Relaxed structures: amorphous SiO2/HfO2 with an oxide layer of 50% B and 50% C

Each slab has the added oxide between SiO2 below and HfO2 above. Learned potentials melted, quenched and relaxed it. DFT then relaxed only its middle, for up to 12 steps.

A slab (B4C4Hf24O110Si24), relaxed in r2SCAN:
166
Lattice="10.5 0 0 0 10.5 0 0 0 30" pbc="T T F"
O 3.003 5.303 5.49
O 2.218 7.992 5.524
O 0.328 6.162 5.723
O 0.389 10.054 5.76
O 3.948 2.685 6.044
Si 1.937 6.441 6.028
O 3.007 0.001 6.053
O 8.006 0.011 6.181
O 9.13 8.247 6.249
Si 4.059 4.326 6.336
O 5.602 4.932 6.27
Si 1.809 9.397 6.286
O 8.254 5.712 6.488
Si 9.46 9.825 6.544
Si 9.542 6.713 6.601
Si 3.913 1.186 6.763
O 5.473 0.71 6.919
Si 6.841 5.403 7.268
Si 6.946 0.243 7.425
O 2.064 6.485 7.653
O 3.537 4.511 7.817
O 1.465 8.93 7.848
O 9.767 10.467 8.034
O 6.519 6.773 8.091
O 10.076 6.903 8.128
O 3.166 1.264 8.208
O 7.048 4.171 8.323
O 6.835 9.361 8.295
O 7.665 1.368 8.376
Si 1.074 7.456 8.489
Si 9.141 1.09 9.05
Si 6.793 7.977 9.15
O 10.055 2.446 9.286
Si 4.09 4.566 9.37
Si 3.121 1.778 9.722
O 4.098 3.041 9.857
Si 6.955 4.324 9.931
O 5.516 5.129 9.917
O 8.141 7.582 9.952
O 1.233 7.272 10.075
O 3.152 5.51 10.287
O 0.588 4.606 10.355
O 8.251 5.135 10.443
O 3.682 0.536 10.547
O 1.751 2.227 10.458
Si 0.35 3.029 10.531
O 5.82 8.201 10.491
O 9.013 0.505 10.562
O 6.73 2.954 10.783
Si 0.918 6.002 11.052
Si 8.243 6.616 11.289
O 9.933 2.684 11.821
Si 3.451 5.957 11.846
O 9.998 6.51 11.766
Si 9.155 1.247 12.012
O 3.926 7.465 12.02
Si 3.919 0.494 12.134
Si 5.312 8.307 12.062
O 6.942 6.068 12.179
Si 6.407 2.401 12.294
O 1.902 5.875 12.336
B 9.909 7.877 12.365
O 8.593 8.044 12.368
O 4.921 9.812 12.401
O 4.891 1.788 12.519
O 7.658 1.399 12.636
O 4.493 5.005 12.608
O 0.545 8.562 12.639
O 2.422 0.197 12.78
O 10.172 0.428 12.942
Si 6.027 5.168 13.167
O 6.561 3.658 13.31
Si 0.981 10.043 13.254
O 6.06 8.036 13.494
O 6 5.925 14.59
B 6.257 7.301 14.635
O 1.093 9.922 14.827
O 3.048 4.139 15.222
O 9.08 1.919 15.487
O 6.663 7.808 15.818
O 5.593 2.422 15.938
C 3.444 4.931 15.955
C 8.391 1.242 16.11
B 1.047 9.595 16.131
O 9.426 6.914 16.199
C 4.869 1.615 16.331
O 1.74 8.434 16.502
C 9.411 5.723 16.649
O 7.658 0.555 16.716
O 4.113 0.792 16.694
O 3.848 5.746 16.694
O 8.249 5.21 16.901
O 0 5.115 17.028
O 0.416 10.345 17.051
Hf 7.569 7.166 17.463
B 2.155 8.338 17.769
O 8.3 8.827 18.404
O 2.142 7.168 18.515
O 2.538 9.441 18.522
O 5.471 4.078 18.553
O 5.867 6.861 18.647
O 2.335 1.558 18.844
O 2.407 4.537 18.829
O 5.681 9.536 18.806
O 9.264 1.28 18.891
O 5.812 1.48 18.875
O 9.319 6.587 18.906
Hf 0.619 0.436 18.959
Hf 0.595 5.615 18.956
Hf 7.416 0.161 19.127
Hf 4.247 5.425 19.062
Hf 4.112 0.334 19.209
O 0.302 3.991 20.073
O 0.435 9.284 20.083
Hf 5.888 3.037 20.233
O 7.671 3.962 20.207
Hf 2.327 3.015 20.305
Hf 9.102 8.018 20.277
Hf 5.821 8.127 20.314
Hf 9.172 2.774 20.382
Hf 2.292 8.233 20.403
O 3.993 6.863 20.645
O 4.102 4.147 20.664
O 0.691 6.781 20.736
O 3.947 9.418 20.653
O 7.527 9.409 20.675
O 7.502 1.49 20.796
O 0.613 1.57 20.788
O 4.003 1.618 20.769
O 7.468 6.911 20.834
O 2.277 2.724 22.446
O 5.774 2.725 22.443
O 9.275 2.726 22.444
O 2.277 7.972 22.43
O 5.781 7.976 22.429
O 9.284 7.972 22.427
O 2.279 0.197 22.634
O 5.777 0.199 22.638
O 9.28 0.199 22.631
O 2.28 5.443 22.629
O 5.779 5.446 22.622
O 9.279 5.445 22.627
Hf 0.529 1.313 22.925
Hf 4.028 1.314 22.93
Hf 7.529 1.314 22.927
Hf 0.53 6.56 22.91
Hf 4.029 6.561 22.908
Hf 7.529 6.563 22.908
Hf 2.279 3.978 24.028
Hf 5.778 3.981 24.023
Hf 9.277 3.979 24.026
Hf 2.278 9.221 24.018
Hf 5.779 9.223 24.019
Hf 9.281 9.222 24.015
O 0.524 2.679 24.4
O 4.03 2.683 24.403
O 7.526 2.684 24.399
O 0.529 5.122 24.443
O 4.03 5.127 24.444
O 7.526 5.128 24.442
O 0.528 7.924 24.386
O 4.032 7.929 24.381
O 7.531 7.93 24.381
O 0.529 10.366 24.447
O 7.532 10.37 24.448
O 4.025 10.37 24.453

A slab (B4C4Hf24O110Si24), relaxed in r2SCAN:
166
Lattice="10.5 0 0 0 10.5 0 0 0 29" pbc="T T F"
O 7.656 1.917 5.135
O 2.867 2.865 5.099
O 5.545 3.432 5.066
O 0.218 3.483 5.061
O 0.972 0.906 5.197
O 0.403 8.743 5.254
O 8.999 10.304 5.254
O 10.279 6.094 5.372
O 8.203 4.44 5.47
Si 1.363 2.436 5.588
Si 7.058 3.302 5.683
Si 9.795 4.607 5.822
O 2.228 7.192 5.784
Si 0.024 10.211 5.776
Si 4.264 2.882 5.945
Si 7.805 0.562 5.999
Si 0.621 7.326 5.995
O 6.435 10.212 5.995
O 4.045 9.175 6.245
O 4.459 1.349 6.474
Si 3.308 7.849 6.793
Si 5.028 10.358 6.777
O 4.31 6.599 7.083
O 1.403 2.57 7.209
O 4.238 3.925 7.203
O 6.815 3.069 7.253
O 10.083 4.404 7.433
O 0.079 10.281 7.413
O 8.265 0.832 7.544
O 2.075 5.135 7.614
O 0.199 7.421 7.579
Si 3.682 5.298 7.836
Si 1.043 3.939 8.009
O 2.537 8.238 8.182
O 5.268 10.115 8.357
Si 9.358 0.05 8.465
Si 6.476 3.222 8.787
Si 1.137 7.768 8.857
O 8.656 9.138 8.877
O 6.531 4.801 9.135
O 5.078 2.549 9.274
O 3.928 5.602 9.412
O 1.212 3.581 9.55
O 7.607 2.503 9.697
O 9.842 0.882 9.771
O 1.25 6.475 9.844
O 0.649 8.908 9.915
Si 5.19 9.656 9.904
O 7.806 6.854 9.973
O 4.448 8.224 10.037
Si 7.978 8.454 10.177
Si 6.992 5.555 10.494
O 6.664 9.338 10.496
Si 4.332 6.695 10.563
O 4.508 0.399 10.72
Si 4.669 2.03 10.761
Si 1.737 3.365 11.06
O 3.275 2.793 11.165
O 5.69 6.153 11.25
Si 7.513 2.783 11.294
Si 10.075 1.195 11.358
O 7.711 4.42 11.443
Si 1.624 6.357 11.432
O 8.959 8.557 11.443
Si 0.046 8.817 11.445
O 0.745 2.257 11.673
O 5.961 2.408 11.728
O 3.178 6.711 11.68
O 1.482 4.784 11.833
O 8.68 1.855 11.946
O 0.132 10.322 12.067
O 0.765 7.543 12.178
O 2.776 0.528 14.13
C 1.724 0.724 14.594
O 7.748 6.466 14.602
O 5.816 9.541 14.768
O 0.678 0.938 15.056
O 0.241 5.734 15.166
O 7.737 1.924 15.494
O 2.026 4.158 15.454
C 7.272 6.913 15.556
C 5.408 10.207 15.615
B 0.658 4.622 15.821
B 0.438 6.906 15.913
C 7.53 2.928 16.039
B 3.157 4.117 16.04
O 1.796 7.253 16.049
O 4.974 0.402 16.45
O 6.766 7.371 16.498
O 7.309 3.952 16.551
O 4.266 4.079 16.61
O 9.975 7.532 16.578
O 0.042 3.966 16.775
B 2.35 6.84 17.225
O 3.671 6.741 17.444
O 1.441 6.387 18.22
O 8.855 2.13 18.463
O 3.662 2.171 18.522
O 6.143 2.18 18.493
O 6.122 9.284 18.533
O 8.866 9.359 18.477
O 0.873 2.12 18.616
O 5.986 5.716 18.642
O 9.165 5.701 18.631
Hf 10.02 7.645 18.624
O 0.871 9.333 18.578
O 3.646 9.308 18.555
Hf 4.983 3.848 18.689
Hf 9.982 3.797 18.728
Hf 4.917 7.618 18.787
Hf 4.781 0.485 18.912
Hf 10.064 0.471 18.973
O 3.335 4.27 19.8
Hf 2.254 2.287 19.991
Hf 7.529 5.748 20.022
Hf 2.226 9.255 20.036
Hf 7.482 9.252 20.038
Hf 7.455 2.202 20.053
Hf 2.12 5.857 20.122
O 8.527 3.93 20.243
O 3.405 7.392 20.168
O 8.562 7.526 20.166
O 3.331 0.522 20.354
O 8.62 0.494 20.403
O 0.816 4.103 20.354
O 6.054 0.505 20.51
O 6.008 3.879 20.483
O 0.783 7.485 20.477
O 6.087 7.533 20.511
O 0.838 0.48 20.554
O 1.959 2.253 22.166
O 7.208 2.253 22.164
O 1.961 5.754 22.167
O 7.211 5.755 22.166
O 1.96 9.253 22.165
O 7.211 9.253 22.166
O 4.682 2.251 22.36
O 9.932 2.251 22.359
O 4.681 5.75 22.361
O 9.933 5.75 22.361
O 4.683 9.249 22.361
O 9.932 9.25 22.361
Hf 0.546 0.5 22.648
Hf 5.795 0.5 22.648
Hf 0.547 4 22.649
Hf 5.796 4 22.649
Hf 0.546 7.501 22.649
Hf 5.797 7.5 22.65
Hf 3.21 2.249 23.749
Hf 8.459 2.249 23.749
Hf 8.46 9.248 23.75
Hf 3.21 5.749 23.752
Hf 8.461 5.749 23.751
Hf 3.211 9.247 23.751
O 1.914 0.502 24.123
O 7.164 0.504 24.122
O 1.914 4.003 24.123
O 7.165 4.003 24.121
O 1.914 7.504 24.125
O 7.163 7.503 24.125
O 4.356 0.498 24.172
O 9.606 0.498 24.172
O 4.356 3.999 24.175
O 9.606 3.999 24.174
O 4.355 7.496 24.174
O 9.605 7.498 24.173

A slab (B4C4Hf24O110Si24), relaxed in r2SCAN:
166
Lattice="10.5 0 0 0 10.5 0 0 0 29" pbc="T T F"
O 1.528 5.65 5.021
O 10.086 7.745 5.121
O 2.357 2.89 5.223
O 7.409 8.107 5.209
O 4.692 8.739 5.162
O 2.846 0.21 5.27
O 0.362 1.265 5.297
O 3.949 4.829 5.646
O 2.122 8.178 5.641
Si 0.961 7.053 5.703
O 8.904 10.155 5.69
Si 1.901 1.433 5.785
Si 2.369 4.428 5.776
Si 8.849 8.543 5.842
O 8.444 2.309 5.922
O 6.804 4.389 5.935
Si 3.306 9.261 5.869
Si 5.981 8.136 5.973
Si 9.491 1.085 6.142
Si 5.364 5.053 6.416
O 5.612 6.641 6.456
Si 8.04 3.655 6.745
O 9.398 4.539 6.997
O 1.598 4.3 7.232
O 0.579 6.617 7.22
O 6.166 9.104 7.28
O 1.927 1.31 7.418
O 8.875 8.168 7.416
O 3.611 9.394 7.468
O 9.86 1.13 7.729
Si 0.256 5.11 7.735
O 5.057 4.369 7.847
O 7.438 3.297 8.223
Si 4.966 9.235 8.359
Si 0.757 1.27 8.534
Si 6.076 3.783 8.948
Si 8.912 8.187 9.006
O 4.963 7.85 9.212
O 0.053 5.149 9.333
O 0.87 2.576 9.474
O 5.135 10.414 9.454
O 0.816 0.069 9.622
O 10.427 8.018 9.568
O 8.288 9.567 9.591
O 8.011 7.005 9.677
O 5.351 2.615 9.781
O 6.323 4.971 10.002
O 2.566 7.965 10.026
Si 4.067 7.739 10.558
Si 1.1 7.931 10.673
O 3.007 3.125 10.925
Si 1.45 2.751 10.986
Si 0.054 5.288 10.957
Si 5.247 10.358 11.09
Si 0.488 0.097 11.236
Si 4.532 2.694 11.182
O 4.262 6.273 11.209
Si 8.208 9.742 11.21
Si 8.034 6.784 11.306
Si 5.583 5.348 11.392
O 0.996 6.512 11.428
O 4.514 8.973 11.54
O 9.416 0.234 11.617
O 0.603 3.944 11.641
O 9.097 5.602 11.565
O 6.782 10.369 11.593
O 0.991 9.15 11.744
O 4.586 1.184 11.763
O 1.254 1.382 11.832
O 8.407 8.264 11.889
O 5.18 3.917 12.075
O 6.689 6.303 12.086
O 2.643 7.721 13.901
C 1.543 7.52 14.229
O 8.025 9.753 14.512
O 0.452 7.292 14.552
O 6.63 2.114 15.235
O 1.535 10.301 15.297
C 7.508 9.742 15.541
O 5.323 7.307 15.563
B 0.355 0.107 15.946
B 2.697 0.168 15.951
O 10.432 1.446 15.989
O 3.05 1.518 15.953
C 6.668 2.934 16.036
C 4.356 6.919 16.056
O 3.385 6.486 16.538
O 10.183 9.666 16.642
O 6.927 9.75 16.555
O 3.406 9.778 16.68
O 6.708 3.788 16.837
B 3.105 2.201 17.137
B 0.005 2.073 17.201
O 3.325 3.539 17.165
O 10.261 3.388 17.407
O 0.387 1.268 18.293
O 2.904 1.478 18.326
O 5.165 5.927 18.538
O 8.479 8.387 18.525
O 5.37 0.605 18.627
O 1.552 6.063 18.62
O 5.171 8.582 18.559
Hf 10.142 9.693 18.638
O 8.448 0.471 18.664
Hf 3.328 4.862 18.664
Hf 3.568 9.881 18.663
O 8.573 5.45 18.775
O 1.628 9.179 18.846
Hf 0.046 4.61 19.005
Hf 6.67 4.648 19.03
Hf 6.876 9.647 18.978
O 4.791 3.617 19.5
O 1.911 3.666 19.548
O 7.133 2.879 19.789
Hf 1.523 1.778 19.998
Hf 8.622 7.094 20.134
Hf 8.698 1.685 20.226
Hf 5.224 1.809 20.163
O 10.127 3.054 20.209
Hf 5.054 7.254 20.172
Hf 1.631 7.431 20.173
O 10.271 8.283 20.249
O 3.426 8.444 20.346
O 6.87 8.265 20.472
O 10.404 0.462 20.612
O 3.368 0.759 20.587
O 3.382 5.894 20.571
O 6.861 0.486 20.693
O 6.782 5.741 20.652
O 10.361 5.835 20.668
O 1.606 1.73 22.292
O 5.107 1.728 22.294
O 8.609 1.731 22.293
O 1.609 6.978 22.291
O 5.108 6.979 22.289
O 8.607 6.981 22.291
O 1.611 4.452 22.488
O 5.11 4.452 22.488
O 8.609 4.453 22.487
O 1.614 9.703 22.489
O 5.11 9.702 22.489
O 8.61 9.704 22.488
Hf 3.362 0.317 22.779
Hf 6.86 0.317 22.778
Hf 10.361 0.317 22.776
Hf 3.36 5.567 22.775
Hf 6.86 5.567 22.775
Hf 10.36 5.567 22.774
Hf 1.61 2.98 23.876
Hf 5.11 2.982 23.878
Hf 8.61 2.982 23.876
Hf 1.611 8.23 23.875
Hf 5.109 8.229 23.876
Hf 8.609 8.231 23.875
O 3.358 1.689 24.248
O 6.86 1.689 24.248
O 10.36 1.685 24.248
O 3.362 6.938 24.245
O 6.858 6.938 24.246
O 10.359 6.935 24.246
O 3.36 4.13 24.305
O 6.861 4.129 24.302
O 10.36 4.126 24.299
O 3.36 9.379 24.307
O 6.86 9.378 24.304
O 10.361 9.375 24.299

A slab (B4C4Hf24O110Si24), relaxed in r2SCAN:
166
Lattice="10.5 0 0 0 10.5 0 0 0 30" pbc="T T F"
O 2.196 9.582 5.463
O 3.457 1.497 5.602
O 4.907 9.695 5.621
O 2.229 6.995 5.748
O 3.56 4.339 5.845
O 10.252 8.343 5.978
Si 3.481 10.419 6.033
Si 1.383 8.343 6.182
O 7.583 8.795 6.233
Si 3.714 2.834 6.532
Si 2.72 5.62 6.512
O 10.402 2.577 6.743
Si 6.082 9.27 6.698
O 9.355 0.16 6.818
O 1.267 4.969 6.832
Si 9.071 9.065 6.889
O 5.261 2.635 7.052
O 6.335 0.138 7.513
Si 0.986 3.529 7.506
Si 9.438 1.567 7.599
O 2.467 2.821 7.629
O 5.471 8.047 7.561
O 3.37 10.364 7.673
O 7.912 2.169 7.751
O 3.667 6.087 7.758
O 1.453 8.596 7.788
Si 6.341 1.71 7.868
O 9.073 8.654 8.477
Si 4.519 7.212 8.57
Si 2.511 9.425 8.691
O 0.241 3.894 8.88
O 10.253 1.353 8.993
O 9.43 6.233 9.218
O 3.45 8.221 9.281
O 6.069 1.535 9.495
O 5.536 6.456 9.558
O 1.855 0.061 9.665
Si 9.689 4.754 9.764
Si 9.238 7.718 9.79
O 8.182 4.087 9.915
Si 0.587 0.936 10.313
O 3.341 3.014 10.435
O 7.8 7.722 10.592
O 0.102 8.032 10.649
C 3.228 4.083 10.875
Si 6.368 6.962 10.867
Si 5.988 1.31 11.109
O 0.447 2.309 11.202
O 10.389 4.814 11.245
Si 7.322 4.02 11.334
O 3.11 5.151 11.317
O 4.734 0.226 11.386
O 6.094 2.938 11.51
O 5.322 8.067 11.479
O 0.205 10.392 11.482
O 6.725 5.534 11.624
O 2.588 8.945 11.737
Si 0.914 8.949 11.761
Si 4.243 9.229 11.963
O 7.176 0.671 12.072
Si 10.153 3.443 12.089
O 8.518 3.478 12.305
O 0.405 8.526 13.238
O 8.715 9.546 13.46
Si 7.831 0.412 13.556
O 0.238 3.35 13.589
O 4.519 9.109 13.554
O 4.344 6.072 13.828
O 8.852 1.568 14.032
B 9.844 8.948 14
O 7.941 6.564 14.167
O 2.86 0.02 14.324
O 0.784 0.971 14.602
Si 10.218 2.188 14.619
C 3.898 5.377 14.627
B 3.844 9.611 14.618
O 6.654 0.393 14.709
O 6.452 3.95 14.756
C 7.415 7.321 14.86
B 2.048 0.807 15.062
O 9.831 8.669 15.32
O 3.43 4.635 15.418
O 6.867 8.079 15.545
C 7.186 4.252 15.596
O 4.13 9.223 15.87
O 10.069 2.82 16.077
O 2.458 1.48 16.18
Si 6.469 0.771 16.297
B 10.382 7.909 16.335
O 5.116 1.726 16.505
O 7.907 4.573 16.455
O 4.949 6.492 16.695
O 1.177 7.953 16.733
O 7.764 1.563 16.79
O 9.454 7.156 17.033
Si 3.675 1.749 17.211
Hf 5.157 8.368 17.303
O 6.26 10.05 17.31
Hf 9.105 2.612 17.76
Hf 4.083 5.165 17.835
O 3.288 3.227 17.859
O 2.553 6.024 18.451
O 3.279 0.922 18.557
O 0.076 3.839 18.581
O 3.61 8.715 18.603
O 10.403 1.333 18.693
Hf 1.7 7.784 18.674
O 6.979 8.072 18.721
O 7.257 3.281 18.815
O 10.4 9.041 18.752
Hf 8.979 7.507 18.898
Hf 1.618 2.391 19.146
O 5.294 5.619 19.281
O 0.295 6.618 19.658
O 8.461 5.768 19.77
O 5.56 0.574 20.012
O 8.327 0.545 20.058
Hf 6.756 4.84 20.211
Hf 6.843 9.444 20.183
Hf 3.497 10.073 20.197
Hf 10.359 10.33 20.211
Hf 6.936 1.977 20.322
Hf 10.294 4.8 20.289
O 1.676 0.852 20.453
O 1.818 8.839 20.566
O 1.488 3.585 20.694
O 8.717 8.652 20.722
O 5.511 3.318 20.807
O 8.639 3.412 20.839
O 5.083 8.735 20.794
O 3.434 4.739 22.392
O 6.936 4.741 22.391
O 10.434 4.74 22.39
O 3.431 9.987 22.372
O 6.933 9.988 22.374
O 10.434 9.988 22.373
O 3.439 2.214 22.581
O 6.938 2.217 22.583
O 10.436 2.217 22.581
O 3.436 7.462 22.575
O 6.935 7.462 22.574
O 10.435 7.462 22.573
Hf 1.687 3.331 22.877
Hf 5.187 3.331 22.878
Hf 8.686 3.333 22.877
Hf 1.685 8.579 22.857
Hf 5.186 8.579 22.857
Hf 8.686 8.578 22.857
Hf 3.437 0.741 23.96
Hf 6.937 0.742 23.962
Hf 10.436 0.742 23.96
Hf 3.435 5.999 23.971
Hf 6.935 5.999 23.971
Hf 10.435 5.998 23.97
O 1.683 4.707 24.346
O 5.185 4.707 24.346
O 8.684 4.707 24.346
O 1.687 9.954 24.325
O 5.184 9.953 24.324
O 8.688 9.951 24.325
O 1.687 1.892 24.397
O 5.189 1.891 24.399
O 8.687 1.891 24.399
O 1.684 7.148 24.39
O 5.185 7.149 24.392
O 8.685 7.148 24.392

A slab (B4C4Hf24O110Si24), relaxed in r2SCAN:
166
Lattice="10.5 0 0 0 10.5 0 0 0 30" pbc="T T F"
O 2.8 1.732 5.442
O 3.78 4.45 5.535
O 2.109 9.531 5.674
O 5.702 6.305 5.79
O 2.849 6.98 5.867
Si 3.501 2.99 6.224
Si 4.111 5.93 6.186
O 8.087 7.658 6.26
Si 2.239 0.499 6.372
Si 1.842 8.138 6.516
O 0.204 7.961 6.572
O 4.866 2.257 6.714
O 8.111 5.045 6.663
Si 7.133 6.383 6.662
O 0.777 1.049 6.799
O 9.102 10.183 6.777
Si 9.228 8.556 7.03
O 8.94 2.442 7.087
Si 9.775 1.052 7.387
O 2.535 3.349 7.489
O 3.264 0.193 7.654
Si 8.142 3.76 7.688
O 4.159 5.885 7.81
O 6.579 3.515 7.966
O 2.259 8.384 8.085
Si 5.511 2.351 8.188
O 6.653 6.576 8.204
O 4.837 8.443 8.218
Si 3.508 9.333 8.548
O 8.918 8.432 8.62
Si 5.133 6.892 8.653
O 6.283 1.079 8.834
O 9.939 0.973 9.007
Si 2.794 3.078 9.058
O 8.663 4.085 9.199
O 4.367 2.756 9.257
O 1.892 1.823 9.515
Si 0.678 0.921 10.047
O 2.355 4.319 9.986
O 3.802 9.856 10.047
O 5.012 6.743 10.24
Si 8.555 8.613 10.179
O 1.154 9.914 10.231
Si 6.946 0.879 10.319
O 7.871 10.074 10.38
Si 8.021 3.75 10.665
O 7.439 7.575 10.737
O 7.842 2.147 10.764
O 1.959 7.415 10.805
O 6.522 4.3 11.068
O 9.834 8.347 11.106
Si 0.969 8.551 11.154
O 5.687 0.742 11.342
Si 5.978 7.403 11.366
Si 4.564 10.08 11.435
O 0.228 1.487 11.515
Si 2.466 4.385 11.59
O 9.084 4.365 11.724
O 5.346 8.758 11.943
O 3.956 4.837 11.983
O 2.353 2.877 12.249
O 1.165 5.136 12.221
Si 5.534 4.814 12.254
O 6.01 6.34 12.593
O 3.507 10.486 12.587
O 1.198 9.069 12.741
Si 1.045 2.091 12.772
Si 10.259 4.598 12.794
Si 2.217 10.058 13.44
O 0.052 3.15 13.525
O 5.723 4.039 13.688
O 8.043 1.529 13.806
O 1.452 0.943 13.851
O 9.804 5.646 13.963
O 7.806 4.564 14.578
B 6.433 4.676 14.656
C 8.66 1.705 14.755
B 8.763 5.515 14.803
O 2.806 9.354 14.822
O 5.828 5.411 15.64
B 2.545 8.312 15.601
O 9.278 1.794 15.759
O 4.517 1.452 15.896
O 8.681 6.296 15.933
O 1.134 8.092 15.969
O 3.446 7.467 16.123
C 5.34 0.698 16.165
O 6.196 10.444 16.447
O 0.029 4.194 16.62
C 0.628 8.858 16.869
O 2.209 4.685 17.032
Hf 4.868 6.418 16.97
O 9.814 8.712 17.131
C 1.055 4.26 17.349
O 7.506 3.179 17.352
O 6.205 7.772 17.521
O 1.229 9.681 17.564
Hf 8.939 6.859 17.715
Hf 9.393 2.824 17.832
O 4.9 4.37 18.053
O 10.234 1.182 18.262
O 0.927 3.761 18.572
O 0.154 6.397 18.595
O 7.772 0.235 18.823
Hf 6.3 9.319 18.789
O 4.614 10.329 18.753
Hf 6.631 3.875 18.916
O 7.738 5.667 18.912
O 3.871 6.381 18.87
Hf 3.061 4.299 18.964
Hf 9.787 9.961 18.982
O 8.363 8.208 19.299
O 3.294 2.52 19.634
O 8.533 2.962 19.701
O 0.703 8.775 19.933
O 5.957 2.318 20.037
Hf 4.303 0.983 20.275
O 5.895 7.934 20.275
Hf 0.78 6.651 20.424
B 1.954 9.057 20.433
Hf 7.721 1.309 20.583
Hf 7.611 6.755 20.635
O 2.414 5.277 20.721
Hf 4.324 6.838 20.706
O 2.567 7.855 20.706
O 2.546 10.232 20.778
O 9.353 0.07 20.879
O 5.976 5.389 20.864
O 6.1 10.454 20.912
O 9.482 6.06 21.034
O 0.738 3.421 22.512
O 4.238 3.421 22.509
O 7.738 3.419 22.511
O 0.737 8.671 22.509
O 4.239 8.669 22.509
O 7.738 8.67 22.51
O 0.738 0.698 22.706
O 4.239 0.696 22.705
O 7.739 0.697 22.707
O 0.739 5.949 22.703
O 4.239 5.947 22.707
O 7.74 5.947 22.706
Hf 2.488 4.835 22.994
Hf 5.988 4.835 22.994
Hf 9.489 4.834 22.994
Hf 2.487 10.085 22.991
Hf 5.989 10.084 22.994
Hf 9.487 10.086 22.994
Hf 0.739 2.171 24.095
Hf 4.239 2.17 24.092
Hf 7.738 2.172 24.095
Hf 0.739 7.42 24.092
Hf 4.239 7.421 24.094
Hf 7.74 7.419 24.093
O 2.487 1.024 24.517
O 5.988 1.024 24.518
O 9.489 1.026 24.519
O 2.491 3.465 24.466
O 5.984 3.465 24.467
O 9.485 3.466 24.468
O 2.487 6.274 24.519
O 5.989 6.274 24.518
O 9.491 6.274 24.519
O 2.487 8.715 24.465
O 5.988 8.715 24.467
O 9.487 8.715 24.466

A slab (B4C4Hf24O110Si24), relaxed in r2SCAN:
166
Lattice="10.5 0 0 0 10.5 0 0 0 30" pbc="T T F"
O 2.996 5.014 5.338
O 5.366 3.873 5.739
O 5.246 6.572 5.679
Si 4.455 5.193 6.041
O 0.257 4.085 6.303
O 7.318 8.254 6.274
Si 1.819 4.564 6.406
O 7.016 1.911 6.478
O 10.146 8.079 6.628
Si 5.887 7.631 6.764
O 3.101 0.407 6.859
O 2.465 3.141 6.927
Si 5.922 2.995 6.999
O 4.772 8.794 7.016
O 1.563 6.036 7.069
Si 8.675 8.676 7.111
O 8.685 10.321 7.16
O 2.119 8.527 7.445
Si 8.118 1.306 7.512
Si 0.922 7.451 7.508
Si 3.167 1.871 7.607
O 9.255 2.443 7.623
Si 3.418 9.474 7.592
O 4.248 5.209 7.699
O 4.739 2.2 7.755
Si 10.026 3.853 7.756
O 6.521 4.073 8.09
O 6.17 6.789 8.137
O 9.201 5.213 8.156
O 8.483 7.932 8.537
Si 5.619 5.339 8.609
O 7.323 1.287 8.926
O 0.644 3.569 8.91
O 0.328 7.123 9.002
O 2.486 1.594 9.063
Si 9.276 6.598 9.055
O 3.622 9.763 9.195
Si 2.653 0.268 9.98
O 6.574 9.455 10
O 1.222 10.042 10.097
O 5.284 5.15 10.174
Si 0.137 3.007 10.31
Si 8.152 1.174 10.377
O 9.138 2.571 10.432
O 8.427 6.299 10.375
O 9.292 0.029 10.5
C 5.925 8.717 10.637
O 2.542 6.935 11.03
O 1.303 2.708 11.266
O 5.272 7.972 11.254
Si 0.131 10.04 11.295
O 3.104 0.767 11.446
O 7.288 1.079 11.701
Si 5.489 4.709 11.751
O 6.121 3.239 11.868
O 0.016 8.572 11.896
Si 8.208 6.107 11.973
C 2.709 7.519 12.022
O 9.447 5.06 12.235
Si 1.978 1.574 12.303
O 6.691 5.666 12.287
O 0.687 0.588 12.443
O 4.072 4.693 12.566
O 8.448 7.456 12.828
Si 6.741 2.106 12.855
O 1.422 4.699 13.038
O 2.877 8.116 13.005
Si 9.901 8.018 13.323
O 2.64 2.486 13.41
O 5.439 1.43 13.55
Si 10.46 5.159 13.546
Si 2.862 4.131 13.552
O 7.958 2.534 13.807
O 0.169 6.726 13.902
O 6.174 8.488 14.234
O 9.986 9.219 14.329
O 9.705 4.3 14.644
C 5.206 0.922 14.802
O 3.973 0.542 14.925
O 3.054 4.449 15.085
Si 8.52 3.281 15.194
C 5.668 8.572 15.28
B 0.057 9.747 15.491
O 6.087 0.835 15.625
O 7.211 4.073 15.702
O 1.357 10.029 15.65
O 9.224 2.426 16.318
O 5.138 8.665 16.317
O 9.583 10.003 16.419
Hf 2.799 0.644 16.634
O 5.755 5.598 16.727
B 6.419 4.431 16.768
Hf 2.392 3.89 16.898
O 1.346 2.065 16.993
O 3.875 2.38 16.979
O 0.708 4.892 17.11
B 9.806 10.279 17.71
O 6.269 3.663 17.937
Hf 10.123 2.574 18.146
O 3.849 0.094 18.169
O 3.556 4.698 18.3
O 9.074 0.746 18.368
O 0.359 9.75 18.396
O 9.002 4.194 18.475
O 9.341 7.339 18.549
O 3.944 7.607 18.497
O 6.5 7.66 18.501
O 6.347 0.508 18.608
Hf 5.107 2.079 18.618
Hf 5.234 6.025 18.622
Hf 10.402 5.723 18.775
Hf 5.326 9.259 18.948
O 1.171 3.443 19.226
B 0.248 9.39 19.737
O 1.566 6.051 19.852
O 6.778 5.685 19.973
Hf 7.956 7.47 19.974
Hf 7.863 0.65 20.085
Hf 2.737 4.228 20.14
O 6.693 2.357 20.204
O 4.011 2.625 20.19
Hf 7.882 3.976 20.161
Hf 2.824 7.646 20.174
O 1.367 8.943 20.286
O 6.998 9.298 20.307
O 9.292 2.332 20.381
O 9.547 9.464 20.43
O 4.1 5.844 20.548
O 9.305 5.71 20.577
O 4.263 9.122 20.586
O 2.958 0.577 22.206
O 8.209 0.577 22.195
O 2.959 4.055 22.204
O 8.21 4.054 22.196
O 2.972 7.565 22.201
O 8.223 7.565 22.191
O 0.239 0.567 22.401
O 5.487 0.567 22.4
O 0.24 4.06 22.402
O 5.488 4.061 22.4
O 0.25 7.564 22.392
O 5.498 7.565 22.388
Hf 4.371 2.314 22.692
Hf 9.623 2.313 22.685
Hf 4.383 5.813 22.682
Hf 9.636 5.812 22.678
Hf 4.383 9.315 22.684
Hf 9.636 9.314 22.676
Hf 1.713 0.565 23.792
Hf 6.966 0.566 23.784
Hf 1.715 4.06 23.791
Hf 6.966 4.06 23.784
Hf 1.721 7.562 23.785
Hf 6.973 7.563 23.776
O 8.268 5.812 24.147
O 8.268 9.317 24.145
O 0.565 2.313 24.214
O 3.009 2.316 24.173
O 5.818 2.315 24.213
O 8.26 2.315 24.164
O 0.576 5.816 24.209
O 3.017 5.813 24.155
O 5.828 5.818 24.205
O 0.575 9.31 24.208
O 3.017 9.316 24.156
O 5.829 9.312 24.206
